Relaxed structures: P-3m1 Ta2C(10-10) on P63/mmc V2AlC(10-10)

5 cells of Ta2C(10-10) on 2 of V2AlC(10-10), with [1-21-3] along [1-210]; the film is strained by +1.2% and −2.6% in the plane and +0.6% along its normal. The learned potential PET-MAD placed the film on the substrate, for up to three pairs of terminations. DFT then relaxed up to 6 Å on each side of the interface, with the rest of the substrate held and the rest of the film rigid, and the same atoms of each slab alone.

The interface (20 Al, 45 C, 50 Ta and 40 V atoms), relaxed in r2SCAN+rVV10:
155
Lattice="-5.7595 0 0 -2.8797 -13.0966 0 0 0 40.32" pbc="T T F"
Al -5.758 -3.28 7.219
Al -2.878 -3.28 7.219
V -4.314 -5.45 8.032
V -1.434 -5.45 8.032
V -4.313 -1.107 8.034
V -1.434 -1.107 8.034
C -5.756 -12.973 8.545
C -2.876 -12.973 8.545
C -5.756 -6.68 8.547
C -2.876 -6.68 8.547
V -7.196 -11.983 9.484
V -4.316 -11.983 9.484
V -7.196 -7.67 9.488
V -4.316 -7.67 9.488
Al -4.319 -3.276 9.548
Al -1.439 -3.276 9.548
Al -5.756 -9.824 10.287
Al -2.877 -9.824 10.287
V -5.757 -5.442 10.296
V -2.877 -5.442 10.296
V -5.756 -1.108 10.298
V -2.877 -1.108 10.298
C -7.198 -13.052 11.135
C -4.319 -13.052 11.135
C -7.198 -6.593 11.135
C -4.318 -6.593 11.135
V -5.759 -11.95 11.979
V -2.879 -11.95 11.979
V -5.758 -7.694 11.978
V -2.878 -7.694 11.978
Al -5.76 -3.276 11.969
Al -2.88 -3.276 11.969
Al -7.198 -9.823 12.775
Al -4.319 -9.823 12.775
V -4.319 -5.431 12.763
V -1.439 -5.431 12.763
V -4.318 -1.115 12.762
V -1.438 -1.115 12.762
C -5.76 -6.548 13.608
C -2.88 -6.548 13.608
C -2.88 0 13.608
C 0 0 13.608
Al -4.316 -3.276 14.443
V -7.2 -12.001 14.469
V -4.318 -12.006 14.475
V -7.199 -7.643 14.479
V -4.317 -7.643 14.469
Al -1.437 -3.276 14.45
Al -5.745 -9.823 15.059
Al -2.886 -9.822 15.104
V -5.751 -5.375 15.267
V -2.881 -5.38 15.27
V -5.75 -1.172 15.261
V -2.887 -1.176 15.262
C -4.308 -6.428 16.14
C -1.44 -6.44 16.127
C -4.325 -0.128 16.132
C -1.434 -0.113 16.115
V -5.774 -12.076 16.869
V -2.867 -12.016 16.867
V -5.748 -7.575 16.884
V -2.89 -7.636 16.884
Al -5.76 -3.28 17.045
Al -2.868 -3.272 17.04
Al -7.107 -9.839 17.248
Al -4.387 -9.835 17.296
V -1.413 -1.182 17.836
V -1.459 -5.359 17.858
V -4.29 -5.347 17.937
V -4.327 -1.21 17.94
C -5.714 -6.445 18.624
C -2.896 -0.105 18.63
C -2.867 -6.422 18.741
C -5.755 -0.16 18.733
V -4.298 -11.983 19.104
V -7.161 -7.704 19.087
V -7.247 -11.961 19.173
V -4.268 -7.745 19.196
Al -2.78 -9.828 19.251
Al -5.823 -9.818 19.557
Ta -4.299 -3.217 20.534
Ta -5.944 -5.71 20.661
Ta -2.749 -0.657 20.748
Ta -3.132 -5.718 21.05
Ta -3.913 -10.879 21.265
Ta -2.265 -8.299 21.32
Ta -5.57 -0.566 21.276
Ta -1.354 -3.248 21.552
Ta -5.066 -8.37 21.692
Ta -6.659 -11.146 21.769
C -3.262 -3.885 22.381
C -5.016 -6.421 22.489
C -1.543 -1.3 22.469
C -2.698 -11.861 22.664
C -6.77 -9.167 22.741
Ta -5.111 -4.505 23.35
Ta -3.44 -1.953 23.366
Ta -4.597 -12.496 23.496
Ta -2.873 -9.808 23.61
Ta -6.869 -7.093 23.572
Ta -3.93 -7.156 24.233
Ta -2.24 -4.563 24.245
Ta -0.514 -1.982 24.283
Ta -7.423 -12.514 24.356
Ta -5.667 -9.83 24.369
C -4.104 -5.217 25.203
C -2.389 -2.619 25.207
C -7.528 -10.514 25.308
C -5.795 -7.851 25.278
C -0.65 -0.031 25.266
Ta -3.683 -11.125 26.145
Ta -1.955 -8.505 26.145
Ta -5.987 -5.886 26.145
Ta -4.259 -3.267 26.145
Ta -2.531 -0.647 26.145
Ta -6.522 -11.14 27.045
Ta -4.794 -8.521 27.045
Ta -3.067 -5.902 27.045
Ta -1.339 -3.282 27.045
Ta -5.37 -0.663 27.045
C -2.655 -11.785 27.946
C -6.687 -9.165 27.946
C -4.959 -6.546 27.946
C -3.231 -3.927 27.946
C -1.504 -1.308 27.946
Ta -4.542 -12.425 28.853
Ta -2.814 -9.806 28.853
Ta -6.846 -7.186 28.853
Ta -5.118 -4.567 28.853
Ta -3.39 -1.948 28.853
Ta -7.387 -12.46 29.716
Ta -5.66 -9.841 29.716
Ta -3.932 -7.221 29.716
Ta -2.204 -4.602 29.716
Ta -0.476 -1.983 29.716
C -7.541 -10.479 30.67
C -5.813 -7.86 30.67
C -4.085 -5.24 30.67
C -2.357 -2.621 30.67
C -0.63 -0.002 30.67
Ta -3.65 -11.126 31.58
Ta -1.922 -8.506 31.58
Ta -5.954 -5.887 31.58
Ta -4.226 -3.268 31.58
Ta -2.498 -0.648 31.58
Ta -6.571 -11.113 32.479
Ta -4.843 -8.493 32.479
Ta -3.115 -5.874 32.479
Ta -1.387 -3.255 32.479
Ta -5.419 -0.635 32.479
C -8.33 -11.836 33.174
C -6.602 -9.217 33.174
C -4.874 -6.598 33.174
C -3.147 -3.978 33.174
C -1.419 -1.359 33.174

The strained slab of P-3m1 Ta2C(10-10) alone (25 C and 50 Ta atoms), relaxed in r2SCAN+rVV10:
75
Lattice="-5.7595 0 0 -2.8797 -13.0966 0 0 0 25.6" pbc="T T F"
Ta -3.642 -11.163 6.64
Ta -1.914 -8.544 6.641
Ta -5.946 -5.924 6.641
Ta -4.218 -3.305 6.64
Ta -2.49 -0.685 6.641
Ta -6.434 -11.227 7.452
Ta -4.707 -8.607 7.452
Ta -2.979 -5.988 7.452
Ta -1.251 -3.369 7.452
Ta -5.282 -0.75 7.452
C -8.354 -11.846 8.332
C -6.627 -9.227 8.332
C -4.899 -6.607 8.332
C -3.171 -3.988 8.332
C -1.443 -1.369 8.332
Ta -4.498 -12.474 9.238
Ta -2.77 -9.855 9.238
Ta -6.802 -7.236 9.238
Ta -5.074 -4.616 9.238
Ta -3.346 -1.997 9.238
Ta -7.354 -12.497 10.145
Ta -5.626 -9.877 10.145
Ta -3.898 -7.258 10.145
Ta -2.17 -4.639 10.145
Ta -6.202 -2.019 10.145
C -7.506 -10.521 11.048
C -5.778 -7.902 11.048
C -4.051 -5.283 11.048
C -2.323 -2.663 11.048
C -0.595 -0.044 11.048
Ta -3.635 -11.164 11.938
Ta -1.907 -8.545 11.938
Ta -5.939 -5.925 11.938
Ta -4.211 -3.306 11.938
Ta -2.483 -0.687 11.938
Ta -6.475 -11.18 12.838
Ta -4.747 -8.56 12.838
Ta -3.019 -5.941 12.838
Ta -1.291 -3.322 12.838
Ta -5.323 -0.702 12.838
C -2.608 -11.824 13.739
C -6.64 -9.205 13.739
C -4.912 -6.585 13.739
C -3.184 -3.966 13.739
C -1.456 -1.347 13.739
Ta -4.495 -12.464 14.646
Ta -2.767 -9.845 14.646
Ta -6.799 -7.226 14.646
Ta -5.071 -4.606 14.646
Ta -3.343 -1.987 14.646
Ta -7.34 -12.499 15.509
Ta -5.612 -9.88 15.509
Ta -3.884 -7.261 15.509
Ta -2.156 -4.641 15.509
Ta -6.188 -2.022 15.509
C -7.494 -10.518 16.463
C -5.766 -7.899 16.463
C -4.038 -5.279 16.463
C -2.31 -2.66 16.463
C -0.582 -0.041 16.463
Ta -3.603 -11.165 17.373
Ta -7.634 -8.546 17.373
Ta -5.907 -5.926 17.373
Ta -4.179 -3.307 17.373
Ta -2.451 -0.688 17.373
Ta -6.523 -11.152 18.273
Ta -4.795 -8.533 18.273
Ta -3.068 -5.913 18.273
Ta -1.34 -3.294 18.273
Ta -5.371 -0.675 18.273
C -8.283 -11.876 18.967
C -6.555 -9.256 18.967
C -4.827 -6.637 18.967
C -3.099 -4.018 18.967
C -1.371 -1.398 18.967

The strained slab of P-3m1 Ta2C(10-10) alone (25 C and 50 Ta atoms), relaxed in r2SCAN+rVV10:
75
Lattice="-5.7595 0 0 -2.8797 -13.0966 0 0 0 25.6" pbc="T T F"
C -7.437 -10.611 6.622
C -5.71 -7.992 6.622
C -3.982 -5.373 6.622
C -2.254 -2.754 6.622
C -0.526 -0.134 6.622
Ta -3.467 -11.313 7.309
Ta -7.499 -8.694 7.309
Ta -5.771 -6.074 7.309
Ta -4.043 -3.455 7.309
Ta -2.315 -0.836 7.309
Ta -6.385 -11.296 8.222
Ta -4.657 -8.676 8.222
Ta -2.929 -6.057 8.222
Ta -1.201 -3.438 8.222
Ta -5.233 -0.818 8.222
C -8.258 -11.943 9.133
C -6.53 -9.324 9.133
C -4.802 -6.704 9.133
C -3.075 -4.085 9.133
C -1.347 -1.466 9.133
Ta -4.395 -12.569 10.06
Ta -2.667 -9.949 10.06
Ta -6.699 -7.33 10.06
Ta -4.971 -4.711 10.06
Ta -3.243 -2.091 10.06
Ta -7.247 -12.597 10.96
Ta -5.519 -9.977 10.96
Ta -3.792 -7.358 10.96
Ta -2.064 -4.739 10.96
Ta -6.095 -2.119 10.96
C -7.409 -10.613 11.854
C -5.681 -7.993 11.854
C -3.953 -5.374 11.854
C -2.225 -2.755 11.854
C -0.497 -0.136 11.854
Ta -3.54 -11.262 12.757
Ta -7.572 -8.643 12.757
Ta -5.844 -6.024 12.757
Ta -4.116 -3.405 12.757
Ta -2.388 -0.785 12.757
Ta -6.38 -11.278 13.657
Ta -4.652 -8.659 13.657
Ta -2.924 -6.039 13.657
Ta -1.196 -3.42 13.657
Ta -5.228 -0.801 13.657
C -8.268 -11.918 14.565
C -6.54 -9.299 14.565
C -4.813 -6.679 14.565
C -3.085 -4.06 14.565
C -1.357 -1.441 14.565
Ta -4.388 -12.562 15.438
Ta -2.66 -9.943 15.438
Ta -6.692 -7.324 15.438
Ta -4.964 -4.705 15.438
Ta -3.236 -2.085 15.438
Ta -7.258 -12.583 16.387
Ta -5.53 -9.963 16.387
Ta -3.802 -7.344 16.387
Ta -2.074 -4.725 16.387
Ta -6.106 -2.105 16.387
C -7.436 -10.588 17.257
C -5.708 -7.969 17.257
C -3.98 -5.35 17.257
C -2.252 -2.73 17.257
C -0.524 -0.111 17.257
Ta -3.575 -11.214 18.151
Ta -7.606 -8.595 18.151
Ta -5.879 -5.976 18.151
Ta -4.151 -3.356 18.151
Ta -2.423 -0.737 18.151
Ta -6.417 -11.251 18.969
Ta -4.689 -8.631 18.969
Ta -2.961 -6.012 18.969
Ta -1.234 -3.393 18.969
Ta -5.265 -0.773 18.969

The interface (20 Al, 45 C, 50 Ta and 40 V atoms), relaxed in r2SCAN+rVV10:
155
Lattice="-5.7595 0 0 -2.8797 -13.0966 0 0 0 40.32" pbc="T T F"
Al -5.758 -3.28 7.152
Al -2.878 -3.28 7.152
V -4.314 -5.45 7.965
V -1.434 -5.45 7.965
V -4.313 -1.107 7.966
V -1.434 -1.107 7.966
C -5.756 -12.973 8.478
C -2.876 -12.973 8.478
C -5.756 -6.68 8.48
C -2.876 -6.68 8.48
V -7.196 -11.983 9.417
V -4.316 -11.983 9.417
V -7.196 -7.67 9.421
V -4.316 -7.67 9.421
Al -4.319 -3.276 9.481
Al -1.439 -3.276 9.481
Al -5.756 -9.824 10.22
Al -2.877 -9.824 10.22
V -5.757 -5.442 10.229
V -2.877 -5.442 10.229
V -5.756 -1.108 10.231
V -2.877 -1.108 10.231
C -7.198 -13.052 11.068
C -4.319 -13.052 11.068
C -7.198 -6.593 11.069
C -4.318 -6.593 11.069
V -5.759 -11.95 11.912
V -2.879 -11.95 11.912
V -5.758 -7.694 11.911
V -2.878 -7.694 11.911
Al -5.76 -3.276 11.902
Al -2.88 -3.276 11.902
Al -7.198 -9.823 12.708
Al -4.319 -9.823 12.708
V -4.319 -5.431 12.696
V -1.439 -5.431 12.696
V -4.318 -1.115 12.695
V -1.438 -1.115 12.695
C -5.76 -6.548 13.54
C -2.88 -6.548 13.54
C -2.88 0 13.54
C 0 0 13.54
V -7.208 -11.982 14.422
V -4.328 -12.021 14.386
V -7.191 -7.684 14.438
V -4.31 -7.604 14.396
Al -4.333 -3.279 14.404
Al -1.444 -3.275 14.397
Al -5.601 -9.827 14.959
Al -3.007 -9.824 15.02
V -5.754 -5.398 15.214
V -2.859 -5.407 15.201
V -5.792 -1.15 15.199
V -2.907 -1.152 15.192
C -1.483 -0.034 16.049
C -1.45 -6.495 16.076
C -4.277 -6.43 16.087
C -4.361 -0.08 16.061
Al -7.089 -9.758 16.83
V -5.826 -12.042 16.918
V -2.925 -11.985 16.868
V -2.914 -7.702 16.869
V -5.71 -7.547 16.869
Al -2.883 -3.318 16.937
Al -5.786 -3.322 17.011
Al -4.714 -9.713 17.699
V -4.366 -1.186 17.693
V -1.533 -1.183 17.675
V -1.456 -5.483 17.798
V -4.198 -5.458 17.863
C -0.091 -0.317 18.596
C -2.818 -6.636 18.727
C -5.657 -6.387 18.742
Al -2.529 -10.102 18.796
V -6.941 -7.911 18.797
C -2.981 -0.257 18.77
V -4.3 -11.971 18.908
V -4.319 -7.663 19.645
V -7.479 -12.565 19.783
Al -6.143 -10.201 20.176
Ta -5.837 -5.158 20.644
Ta -4.179 -2.466 20.686
Ta -5.139 -13.018 21.004
Ta -3.446 -10.404 21.11
Ta -1.785 -7.688 21.086
C -5.925 -3.126 21.523
C -4.237 -0.538 21.607
C -3.716 -8.312 21.67
C -1.878 -5.676 21.668
C -5.321 -10.999 21.872
Ta -2.024 -3.703 22.432
Ta -3.822 -6.298 22.503
Ta -7.212 -11.644 22.625
Ta -0.284 -1.155 22.568
Ta -5.505 -8.976 22.662
Ta -4.92 -3.768 23.462
Ta -3.178 -1.167 23.504
Ta -4.315 -11.658 23.639
Ta -2.616 -8.972 23.574
Ta -6.651 -6.351 23.553
C -6.24 -12.284 24.446
C -2.805 -6.971 24.401
C -1.064 -4.361 24.357
C -5.083 -1.794 24.39
C -4.521 -9.623 24.453
Ta -8.122 -12.909 25.322
Ta -6.418 -10.273 25.331
Ta -4.676 -7.622 25.315
Ta -2.946 -5 25.275
Ta -1.218 -2.414 25.28
Ta -5.223 -12.907 26.227
Ta -3.495 -10.288 26.227
Ta -1.767 -7.668 26.227
Ta -5.798 -5.049 26.227
Ta -4.071 -2.43 26.227
C -5.388 -10.932 27.128
C -3.66 -8.313 27.128
C -1.932 -5.694 27.128
C -5.964 -3.074 27.128
C -4.236 -0.455 27.128
Ta -7.279 -11.582 28.031
Ta -5.551 -8.963 28.031
Ta -3.823 -6.343 28.031
Ta -2.095 -3.724 28.031
Ta -0.367 -1.105 28.031
Ta -4.374 -11.605 28.962
Ta -2.646 -8.985 28.962
Ta -6.678 -6.366 28.962
Ta -4.95 -3.747 28.962
Ta -3.222 -1.127 28.962
C -6.253 -12.246 29.854
C -4.525 -9.627 29.854
C -2.797 -7.008 29.854
C -1.069 -4.388 29.854
C -5.101 -1.769 29.854
Ta -8.174 -12.862 30.678
Ta -6.446 -10.243 30.678
Ta -4.718 -7.623 30.678
Ta -2.99 -5.004 30.678
Ta -1.262 -2.385 30.678
Ta -5.298 -12.877 31.707
Ta -3.57 -10.258 31.707
Ta -1.842 -7.639 31.707
Ta -5.873 -5.019 31.707
Ta -4.146 -2.4 31.707
C -5.45 -10.889 32.617
C -3.722 -8.269 32.617
C -1.994 -5.65 32.617
C -6.026 -3.031 32.617
C -4.298 -0.411 32.617
Ta -7.314 -11.535 33.231
Ta -5.586 -8.916 33.231
Ta -3.858 -6.297 33.231
Ta -2.131 -3.678 33.231
Ta -0.403 -1.058 33.231

The strained slab of P-3m1 Ta2C(10-10) alone (25 C and 50 Ta atoms), relaxed in r2SCAN+rVV10:
75
Lattice="-5.7595 0 0 -2.8797 -13.0966 0 0 0 25.6" pbc="T T F"
Ta -5.178 -12.987 6.687
Ta -3.45 -10.367 6.686
Ta -1.722 -7.748 6.687
Ta -5.754 -5.129 6.686
Ta -4.026 -2.51 6.686
C -5.349 -10.992 7.301
C -3.622 -8.372 7.301
C -1.893 -5.753 7.301
C -5.925 -3.134 7.301
C -4.197 -0.515 7.301
Ta -7.214 -11.637 8.216
Ta -5.485 -9.018 8.216
Ta -3.758 -6.398 8.216
Ta -2.03 -3.779 8.216
Ta -0.302 -1.16 8.216
Ta -4.342 -11.647 9.233
Ta -2.614 -9.027 9.233
Ta -6.645 -6.408 9.233
Ta -4.918 -3.789 9.233
Ta -3.19 -1.169 9.233
C -6.26 -12.264 10.09
C -4.532 -9.644 10.09
C -2.804 -7.025 10.09
C -1.076 -4.406 10.09
C -5.107 -1.786 10.09
Ta -8.148 -12.901 10.97
Ta -6.42 -10.282 10.97
Ta -4.692 -7.663 10.97
Ta -2.964 -5.043 10.97
Ta -1.236 -2.424 10.97
Ta -5.235 -12.925 11.899
Ta -3.507 -10.305 11.899
Ta -1.779 -7.686 11.899
Ta -5.811 -5.067 11.899
Ta -4.083 -2.447 11.899
C -5.4 -10.95 12.8
C -3.672 -8.33 12.8
C -1.944 -5.711 12.8
C -5.976 -3.092 12.8
C -4.248 -0.472 12.8
Ta -7.291 -11.599 13.703
Ta -5.563 -8.98 13.703
Ta -3.835 -6.361 13.703
Ta -2.107 -3.741 13.703
Ta -0.38 -1.122 13.703
Ta -4.386 -11.622 14.635
Ta -2.659 -9.003 14.635
Ta -6.69 -6.383 14.635
Ta -4.962 -3.764 14.635
Ta -3.235 -1.145 14.635
C -6.265 -12.264 15.526
C -4.537 -9.644 15.526
C -2.809 -7.025 15.526
C -1.081 -4.406 15.526
C -5.113 -1.786 15.526
Ta -8.186 -12.88 16.35
Ta -6.458 -10.26 16.35
Ta -4.73 -7.641 16.35
Ta -3.002 -5.022 16.35
Ta -1.274 -2.402 16.35
Ta -5.31 -12.895 17.379
Ta -3.582 -10.276 17.379
Ta -1.854 -7.656 17.379
Ta -5.886 -5.037 17.379
Ta -4.158 -2.418 17.379
C -5.462 -10.906 18.289
C -3.734 -8.287 18.289
C -2.006 -5.667 18.289
C -6.038 -3.048 18.289
C -4.31 -0.429 18.289
Ta -7.326 -11.553 18.903
Ta -5.598 -8.934 18.903
Ta -3.87 -6.314 18.903
Ta -2.143 -3.695 18.903
Ta -0.415 -1.076 18.903
